Relaxed structures: NiHgF3

In NiHgF3, every Hg atom was replaced by Li, Na or Ag. Each began in the structure of NiHgF3, and the atoms and the lattice relaxed within its symmetry.

NiHgF3 (Pm-3m), spin-polarized, relaxed in PBE+U (GPAW):
{"group": "Pm-3m", "cell": {"a": 4.097}, "sites": [["F", "3c", 0, 0.5, 0.5], ["Hg", "1a", 0, 0, 0], ["Ni", "1b", 0.5, 0.5, 0.5]]}

NiLiF3 (Pm-3m), unstable to distortion according to a learned potential, relaxed in PBEsol (Quantum ESPRESSO) (doubtful):
{"group": "Pm-3m", "cell": {"a": 3.856}, "sites": [["F", "3c", 0, 0.5, 0.5], ["Li", "1a", 0, 0, 0], ["Ni", "1b", 0.5, 0.5, 0.5]]}

NiLiF3 (Pm-3m), unstable to distortion according to a learned potential, relaxed in r2SCAN (VASP) (doubtful):
{"group": "Pm-3m", "cell": {"a": 3.863}, "sites": [["F", "3c", 0, 0.5, 0.5], ["Li", "1a", 0, 0, 0], ["Ni", "1b", 0.5, 0.5, 0.5]]}

NiNaF3 (Pm-3m), unstable to distortion according to a learned potential, relaxed in PBE+U (GPAW) (doubtful):
{"group": "Pm-3m", "cell": {"a": 3.936}, "sites": [["F", "3c", 0, 0.5, 0.5], ["Na", "1a", 0, 0, 0], ["Ni", "1b", 0.5, 0.5, 0.5]]}

NiNaF3 (Pm-3m), unstable to distortion according to a learned potential, relaxed in r2SCAN (VASP) (doubtful):
{"group": "Pm-3m", "cell": {"a": 3.883}, "sites": [["F", "3c", 0, 0.5, 0.5], ["Na", "1a", 0, 0, 0], ["Ni", "1b", 0.5, 0.5, 0.5]]}

NiAgF3 (Pm-3m), unstable to distortion according to a learned potential, relaxed in PBEsol (Quantum ESPRESSO) (doubtful):
{"group": "Pm-3m", "cell": {"a": 3.892}, "sites": [["Ag", "1a", 0, 0, 0], ["F", "3c", 0, 0.5, 0.5], ["Ni", "1b", 0.5, 0.5, 0.5]]}

NiAgF3 (Pm-3m), unstable to distortion according to a learned potential, relaxed in r2SCAN (VASP) (doubtful):
{"group": "Pm-3m", "cell": {"a": 3.902}, "sites": [["Ag", "1a", 0, 0, 0], ["F", "3c", 0, 0.5, 0.5], ["Ni", "1b", 0.5, 0.5, 0.5]]}

NiNaF3 (Pm-3m), held on the lattice of NiHgF3, spin-polarized, relaxed in PBEsol (Quantum ESPRESSO):
{"group": "Pm-3m", "cell": {"a": 4.001}, "sites": [["F", "3c", 0, 0.5, 0.5], ["Na", "1a", 0, 0, 0], ["Ni", "1b", 0.5, 0.5, 0.5]]}

NiNaF3 (Pm-3m), held on the lattice of NiHgF3, spin-polarized, relaxed in r2SCAN (VASP) (doubtful):
{"group": "Pm-3m", "cell": {"a": 4.018}, "sites": [["F", "3c", 0, 0.5, 0.5], ["Na", "1a", 0, 0, 0], ["Ni", "1b", 0.5, 0.5, 0.5]]}
